Relaxed structures from a DFT study of the gas-phase oxidative addition Ru(C2H5)Cp(CO) + SiH2Cl2 → RuH(SiHCl2)(C2H5)Cp(CO)

They can include metastable forms and fragments. Learned potentials proposed many of the starting structures.

A free molecule (8 C, 2 Cl, 12 H, 1 O, 1 Ru and 1 Si atoms, singlet), relaxed in ωB97X-D3(BJ):
25
pbc="F F F"
Ru 0.215 -0.028 -0.26
C -1.934 -0.049 -0.374
H -2.269 -0.36 -1.373
H -2.257 0.997 -0.253
C -2.6 -0.931 0.68
H -3.7 -0.881 0.593
H -2.315 -1.991 0.575
H -2.344 -0.627 1.708
C -0.045 1.056 1.711
H -1.021 1.379 2.072
C 0.824 1.818 0.887
H 0.648 2.829 0.523
C 1.985 1.021 0.617
H 2.852 1.332 0.036
C 1.817 -0.236 1.266
H 2.529 -1.06 1.247
C 0.551 -0.222 1.941
H 0.134 -1.026 2.544
C 0.008 -1.776 -0.843
O -0.129 -2.862 -1.18
Cl 3.198 -0.894 -2.087
Si 1.39 0.127 -2.248
H 0.795 -0.434 -3.477
Cl 1.951 2.061 -2.739
H -0.284 0.756 -1.566
